Relaxed structures from a DFT study of interstitial O in amorphous In-Ga-Zn oxide (In:Ga:Zn = 1:4:1)

They can include metastable forms and reference structures, such as a clean host or a free molecule. Learned potentials proposed many of the starting structures, and made any amorphous part.

A periodic cell (Ga48In12O103Zn12, charge -1, net moment 1 μB), relaxed in HSE06:
175
Lattice="13.0809 0 0 0 13.0809 0 0 0 13.0809" pbc="T T T"
O 5.525 1.387 0.02
O 4.4 8.393 0.127
Ga 1.312 10.955 0.227
O 2.148 12.588 0.422
O 9.015 1.899 0.481
O 9.332 8.555 0.648
O 1.416 7.119 0.778
O 0.312 1.773 1.098
O 3.343 3.738 1.095
Ga 4.904 4.7 1.141
O 4.654 11.262 1.183
O 7.934 12.786 1.235
O 9.271 5.165 1.384
O 11.881 8.456 1.434
Zn 6.555 11.413 1.393
In 6.814 1.725 1.545
O 6.442 3.853 1.485
Ga 11.343 12.135 1.52
O 12.473 5.761 1.567
O 1.898 9.968 1.726
O 0.031 11.777 1.652
Ga 1.344 0.32 1.849
Ga 4.952 7.952 1.783
O 6.769 8.224 1.837
Ga 9.811 1.981 2.157
Ga 10.924 5.029 2.184
O 4.538 6.188 2.218
Ga 0.316 7.36 2.234
Ga 10.272 9.069 2.159
O 2.994 1.213 2.413
Ga 3.511 10.593 2.439
O 10.396 10.848 2.434
O 10.586 0.402 2.499
O 11.168 3.191 2.516
Zn 7.816 4.497 2.624
Ga 2.775 3.008 2.667
Ga 12.803 2.403 2.788
Zn 8.937 12.11 2.81
O 8.3 2.503 3.023
Zn 0.465 10.298 3.062
O 5.931 0.883 3.231
O 1.082 3.541 3.184
O 4.284 9.028 3.156
O 7.229 10.783 3.285
O 0.358 0.788 3.408
Ga 7.405 8.938 3.372
O 9.197 8.534 3.539
O 1.756 6.398 3.602
O 3.19 11.879 3.648
Ga 4.219 0.303 3.675
Ga 3.495 5.791 3.719
O 0.149 8.43 3.729
O 10.72 5.686 3.909
O 3.711 3.946 3.98
O 7.729 5.685 4.085
Zn 9.231 6.852 4.428
Zn 7.318 1.633 4.562
O 8.532 12.684 4.627
Zn 0.784 4.645 4.683
O 0.062 11.223 4.724
O 6.599 8.611 5.015
Ga 7.113 11.516 5.02
Ga 0.089 13.043 4.999
O 6.334 3.29 5.075
O 4.379 6.558 5.138
Ga 1.112 7.582 5.096
O 3.882 1.313 5.213
In 4.466 8.693 5.224
O 12.231 3.505 5.254
O 5.538 12.267 5.363
Ga 10.882 4.703 5.456
O 11.53 0.637 5.583
Ga 4.593 2.97 5.566
Ga 7.396 4.692 5.551
Ga 9.771 0.323 5.799
O 2.478 8.64 5.768
O 0.957 5.963 6.011
O 8.646 1.724 6.089
O 9.169 4.355 6.191
O 1.076 0.852 6.279
O 8.969 7.464 6.31
Ga 0.206 10.312 6.299
O 7.852 10.565 6.48
Ga 4.756 0.263 6.601
Ga 7.621 8.714 6.568
O 0.16 8.521 6.729
O 3.722 4.121 6.78
Ga 4.579 5.758 6.771
O 11.451 5.89 6.757
In 12.55 2.176 6.908
O 6.417 5.457 6.919
O 4.697 9.748 7.037
O 1.52 11.236 7.167
O 5.27 1.882 7.291
Ga 9.174 2.9 7.408
O 11.856 10.655 7.425
O 9.768 12.572 7.459
Ga 0.122 5.622 7.65
Ga 10.148 6.849 7.593
Ga 3.276 10.771 7.605
Zn 2.053 8.204 7.677
O 3.567 12.561 7.714
O 0.577 3.812 7.81
Ga 8.211 11.713 7.939
Ga 1.613 13.04 7.897
O 10.807 2.509 8.107
O 4.066 6.905 8.071
O 6.933 8.141 8.18
Ga 11.415 12.175 8.226
O 6.844 12.849 8.165
O 12.615 0.505 8.338
In 2.535 3.38 8.332
Zn 12.146 8.999 8.41
Ga 6.589 1.537 8.509
O 7.817 2.936 8.601
In 7.329 6.157 8.626
O 1.567 6.586 8.664
O 10.362 8.326 8.676
O 9.319 5.732 8.817
O 2.087 1.504 8.917
In 4.997 8.718 8.946
O 2.83 9.576 8.991
O 12.256 6.273 9.184
O 8.618 10.659 9.362
Ga 3.196 6.295 9.75
O 1.609 12.186 9.831
In 11.398 1.411 9.928
O 0.334 8.989 9.859
O 3.214 4.439 9.954
Ga 9.433 9.118 10.025
O 11.127 12.26 10.026
O 6.499 5.252 10.194
Ga 0.497 7.167 10.24
O 6.109 1.866 10.279
In 10.779 5.465 10.343
O 5.399 10.124 10.352
Ga 1.524 10.378 10.373
Zn 7.197 3.47 10.456
O 4.626 7.302 10.526
Ga 1.719 0.804 10.614
O 11.151 3.505 10.73
In 7.238 10.723 10.928
O 8.038 8.705 11.118
O 9.773 1.258 11.233
O 0.039 1.459 11.183
O 2.047 6.775 11.2
O 10.772 9.575 11.241
Ga 5.972 0.537 11.518
Ga 5.715 6.25 11.519
Ga 11.476 11.278 11.492
O 7.594 12.677 11.549
O 4.625 12.403 11.62
O 2.773 1.728 11.795
O 8.482 4.051 11.798
O 9.851 6.495 11.832
O 12.487 6.704 11.779
O 0.119 10.906 11.905
In 3.074 3.749 11.986
O 2.463 9.978 11.977
Ga 9.829 2.855 12.108
In 4.558 10.388 12.29
O 1.03 4.176 12.41
O 4.666 5.066 12.43
Ga 0.005 2.635 12.586
Zn 2.629 7.992 12.608
In 11.064 8.025 12.613
Ga 8.995 0.145 12.651
O 7.064 6.671 12.745
Ga 8.583 5.592 12.796
O 11.424 3.447 12.903
O 6.781 10.161 12.934
O 10.573 12.16 12.895
Zn 3.767 0.444 13.049
Ga 0.449 5.795 13.024
Ga 7.619 8.501 13.054

A periodic cell (Ga48In12O103Zn12, charge -2), relaxed in r2SCAN:
175
Lattice="13.0809 0 0 0 13.0809 0 0 0 13.0809" pbc="T T T"
Zn 3.76 0.462 0.025
O 5.495 1.401 0.007
O 4.398 8.387 0.12
Ga 1.282 10.949 0.242
O 8.774 1.877 0.341
O 11.145 2.891 0.31
O 2.138 12.579 0.421
O 9.323 8.586 0.643
O 1.431 7.116 0.814
O 3.285 3.781 1.109
Ga 4.888 4.696 1.131
O 0.401 1.826 1.182
O 4.64 11.266 1.186
O 7.925 12.709 1.17
O 9.314 5.149 1.378
O 11.884 8.497 1.444
Zn 6.543 11.391 1.393
In 6.876 1.731 1.475
O 6.441 3.876 1.46
Ga 11.338 12.171 1.458
O 12.465 5.767 1.575
O 0.019 11.771 1.644
O 1.881 9.955 1.74
Ga 9.976 2.147 1.833
Ga 4.949 7.952 1.781
O 6.771 8.219 1.833
Ga 1.37 0.33 1.868
O 4.531 6.193 2.211
Ga 0.294 7.372 2.249
Ga 10.264 9.127 2.155
O 10.585 0.499 2.338
Ga 10.949 5.008 2.25
O 3.068 1.197 2.383
Ga 3.494 10.595 2.445
O 10.4 10.909 2.436
Zn 7.845 4.465 2.606
Ga 2.793 2.984 2.679
Zn 8.964 12.244 2.745
O 11.179 3.242 2.848
Ga 12.811 2.404 2.869
O 8.422 2.527 2.886
Zn 0.43 10.3 3.057
O 6.009 0.883 3.2
O 4.274 9.027 3.154
O 1.132 3.508 3.286
O 7.198 10.786 3.271
O 0.403 0.766 3.444
Ga 7.401 8.95 3.369
O 9.201 8.572 3.543
O 1.751 6.396 3.623
Ga 4.301 0.282 3.669
Ga 3.495 5.785 3.71
O 3.2 11.892 3.655
O 0.137 8.434 3.755
O 10.765 5.775 3.937
O 3.776 3.943 3.956
O 7.743 5.704 4.038
Zn 7.442 1.69 4.445
Zn 9.235 6.877 4.413
O 8.569 12.699 4.589
Zn 0.845 4.646 4.747
O 0.093 11.209 4.739
O 6.387 3.282 5.049
O 6.6 8.586 5.012
Ga 7.132 11.548 4.981
Ga 0.151 13.028 5.035
O 4.372 6.568 5.128
Ga 1.119 7.582 5.114
O 3.919 1.312 5.189
In 4.469 8.709 5.227
O 12.297 3.548 5.326
O 5.53 12.265 5.326
Ga 10.916 4.719 5.442
Ga 4.637 2.969 5.543
Ga 7.417 4.718 5.515
O 11.578 0.625 5.591
Ga 9.805 0.348 5.769
O 2.474 8.667 5.788
O 8.684 1.759 6.036
O 1.018 5.974 6.065
O 9.188 4.396 6.168
O 1.131 0.854 6.314
O 8.97 7.461 6.299
Ga 0.22 10.302 6.319
O 7.855 10.576 6.448
Ga 4.784 0.262 6.6
Ga 7.627 8.721 6.562
O 3.722 4.118 6.746
Ga 4.576 5.756 6.755
O 11.483 5.9 6.765
O 0.156 8.51 6.756
In 12.585 2.186 6.928
O 6.42 5.462 6.887
O 4.716 9.761 7.046
O 1.522 11.238 7.203
O 5.234 1.912 7.301
Ga 9.186 2.929 7.376
O 11.854 10.656 7.428
O 9.765 12.596 7.438
Ga 10.152 6.835 7.583
Ga 3.288 10.775 7.625
Ga 0.136 5.612 7.683
Zn 2.038 8.213 7.699
O 3.59 12.569 7.731
O 0.616 3.81 7.857
Ga 8.206 11.727 7.909
Ga 1.62 13.039 7.953
O 10.813 2.535 8.075
O 4.079 6.883 8.08
O 6.826 12.878 8.065
O 6.948 8.143 8.181
Ga 11.413 12.194 8.213
In 2.591 3.336 8.334
O 12.627 0.517 8.352
Zn 12.134 9.004 8.434
Ga 6.594 1.563 8.483
O 7.813 2.971 8.565
In 7.323 6.137 8.619
O 1.575 6.604 8.702
O 10.352 8.326 8.65
O 9.318 5.702 8.795
In 4.997 8.698 8.946
O 2.069 1.494 8.986
O 2.827 9.571 9.004
O 12.253 6.248 9.214
O 8.597 10.648 9.322
Ga 3.192 6.274 9.77
In 11.403 1.467 9.927
O 0.329 8.974 9.869
O 1.597 12.183 9.865
O 3.201 4.421 9.977
Ga 9.41 9.099 10
O 11.107 12.262 10.003
O 6.457 5.227 10.181
O 6.107 1.875 10.255
In 10.758 5.36 10.332
Ga 0.485 7.149 10.271
O 5.363 10.149 10.323
Ga 1.505 10.371 10.389
Zn 7.208 3.459 10.46
O 4.605 7.306 10.549
Ga 1.679 0.798 10.697
O 11.236 3.468 10.835
In 7.22 10.707 10.907
O 9.706 1.247 11.136
O 8.011 8.681 11.096
O 10.754 9.572 11.205
O 13.069 1.393 11.292
O 2.034 6.707 11.252
Ga 5.915 0.545 11.499
Ga 5.7 6.228 11.526
Ga 11.458 11.279 11.46
O 7.533 12.672 11.479
O 4.562 12.414 11.618
O 8.539 4.098 11.714
O 2.789 1.722 11.82
O 9.862 6.502 11.806
O 12.499 6.738 11.816
O 0.095 10.885 11.908
Ga 9.85 2.838 12.049
In 2.956 3.759 12.021
O 2.44 9.953 11.992
In 4.537 10.396 12.284
O 0.862 4.128 12.445
O 4.613 5.07 12.425
Ga 8.943 0.143 12.571
Zn 2.628 7.972 12.618
In 11.057 8.039 12.608
Ga 12.857 2.601 12.687
O 7.065 6.65 12.746
Ga 8.611 5.591 12.792
O 10.538 12.157 12.842
O 6.749 10.141 12.917
Ga 0.455 5.804 13.042
Ga 7.603 8.488 13.05

A periodic cell (Ga48In12O103Zn12, charge -2), relaxed in HSE06:
175
Lattice="13.0809 0 0 0 13.0809 0 0 0 13.0809" pbc="T T T"
O 5.515 1.366 0.003
O 4.38 8.382 0.13
Ga 1.295 10.974 0.239
O 8.777 1.861 0.341
O 11.146 2.879 0.293
O 2.157 12.593 0.44
O 9.316 8.573 0.638
O 1.413 7.113 0.833
O 3.284 3.766 1.118
Ga 4.877 4.686 1.14
O 0.409 1.832 1.171
O 4.654 11.236 1.171
O 7.932 12.7 1.168
O 9.309 5.146 1.385
O 11.858 8.489 1.437
Zn 6.556 11.373 1.381
In 6.877 1.725 1.47
O 6.423 3.861 1.474
Ga 11.346 12.168 1.452
O 12.442 5.774 1.58
O 0.026 11.779 1.632
O 1.892 9.979 1.735
Ga 9.975 2.139 1.825
Ga 4.941 7.942 1.782
O 6.76 8.208 1.829
Ga 1.382 0.35 1.87
Ga 10.246 9.127 2.146
O 4.526 6.183 2.219
Ga 0.248 7.389 2.231
O 10.589 0.494 2.32
Ga 10.935 5.007 2.266
O 3.05 1.209 2.429
Ga 3.513 10.593 2.438
O 10.407 10.902 2.418
Zn 7.835 4.46 2.608
Ga 2.787 2.994 2.701
Zn 8.978 12.243 2.739
Ga 12.814 2.408 2.848
O 11.183 3.237 2.826
O 8.422 2.521 2.873
Zn 0.447 10.312 3.055
O 6.01 0.896 3.194
O 4.275 9.019 3.155
O 1.121 3.506 3.292
O 7.199 10.773 3.27
O 0.384 0.769 3.43
Ga 7.388 8.941 3.364
O 9.187 8.563 3.526
Ga 4.307 0.295 3.674
Ga 3.506 5.779 3.73
O 1.765 6.372 3.654
O 0.154 8.431 3.741
O 3.249 11.883 3.653
O 3.768 3.94 3.981
O 10.754 5.763 3.953
O 7.747 5.691 4.052
Zn 7.435 1.707 4.439
Zn 9.229 6.881 4.419
O 8.592 12.67 4.586
Zn 0.823 4.658 4.747
O 0.103 11.225 4.732
O 6.591 8.589 5.008
Ga 7.149 11.539 4.975
Ga 0.139 13.043 5.026
O 6.383 3.293 5.062
O 4.382 6.562 5.147
Ga 1.129 7.576 5.102
O 3.934 1.307 5.203
In 4.464 8.697 5.223
O 12.279 3.562 5.349
O 5.568 12.277 5.334
Ga 7.412 4.723 5.532
Ga 10.904 4.73 5.471
O 11.573 0.627 5.595
Ga 4.644 2.96 5.571
Ga 9.806 0.334 5.764
O 2.48 8.652 5.78
O 8.687 1.745 6.021
O 0.979 5.989 6.074
O 9.178 4.386 6.183
O 1.111 0.859 6.312
O 8.961 7.479 6.303
Ga 0.234 10.323 6.31
O 7.852 10.569 6.45
Ga 4.806 0.256 6.6
Ga 7.607 8.722 6.561
O 0.165 8.538 6.747
O 3.735 4.107 6.781
Ga 4.575 5.752 6.772
O 11.459 5.913 6.791
In 12.576 2.19 6.931
O 6.418 5.46 6.906
O 4.704 9.743 7.041
O 1.545 11.252 7.178
O 5.271 1.897 7.292
Ga 9.179 2.905 7.365
O 11.882 10.689 7.423
O 9.768 12.583 7.429
Ga 10.137 6.867 7.591
Ga 3.296 10.777 7.619
Ga 0.119 5.626 7.695
Zn 2.032 8.214 7.692
O 3.604 12.567 7.721
O 0.6 3.823 7.858
Ga 8.213 11.719 7.907
Ga 1.649 13.047 7.929
O 10.804 2.527 8.066
O 4.059 6.878 8.087
O 6.838 12.863 8.083
O 6.919 8.134 8.171
Ga 11.419 12.216 8.21
In 2.559 3.371 8.349
O 12.617 0.544 8.36
Zn 12.15 9.03 8.415
Ga 6.604 1.543 8.493
O 7.828 2.94 8.569
In 7.306 6.149 8.63
O 1.56 6.615 8.71
O 10.369 8.352 8.65
O 9.298 5.754 8.81
In 4.979 8.69 8.944
O 2.08 1.509 8.956
O 2.827 9.582 8.997
O 12.249 6.247 9.239
O 8.591 10.646 9.325
Ga 3.173 6.285 9.782
O 1.604 12.201 9.845
In 11.392 1.477 9.923
O 0.333 8.995 9.868
O 3.166 4.433 9.995
Ga 9.436 9.124 10.003
O 11.119 12.261 9.998
O 6.463 5.218 10.179
O 6.126 1.851 10.26
In 10.741 5.36 10.314
Ga 0.476 7.173 10.278
O 5.373 10.107 10.336
Ga 1.51 10.391 10.388
Zn 7.213 3.45 10.451
O 4.615 7.282 10.539
Ga 1.666 0.823 10.658
O 11.197 3.475 10.814
In 7.219 10.684 10.904
O 9.716 1.237 11.141
O 8.046 8.683 11.095
O 10.769 9.578 11.22
O 13.07 1.429 11.266
O 2.026 6.741 11.251
Ga 5.946 0.52 11.498
Ga 5.694 6.202 11.525
Ga 11.474 11.287 11.457
O 7.553 12.638 11.483
O 4.594 12.389 11.602
O 8.522 4.078 11.738
O 2.783 1.731 11.789
O 9.882 6.469 11.822
O 12.508 6.772 11.834
O 0.116 10.923 11.898
Ga 9.845 2.829 12.045
In 2.944 3.756 12.034
O 2.444 9.973 11.989
In 4.542 10.378 12.282
O 4.609 5.052 12.433
O 0.859 4.14 12.458
Ga 8.953 0.13 12.574
Zn 2.602 7.99 12.639
In 11.038 8.033 12.604
Ga 12.858 2.605 12.683
O 7.072 6.642 12.725
Ga 8.613 5.577 12.794
O 10.551 12.154 12.839
O 6.75 10.118 12.904
Zn 3.764 0.45 13.041
Ga 7.603 8.474 13.039
Ga 0.437 5.811 13.051
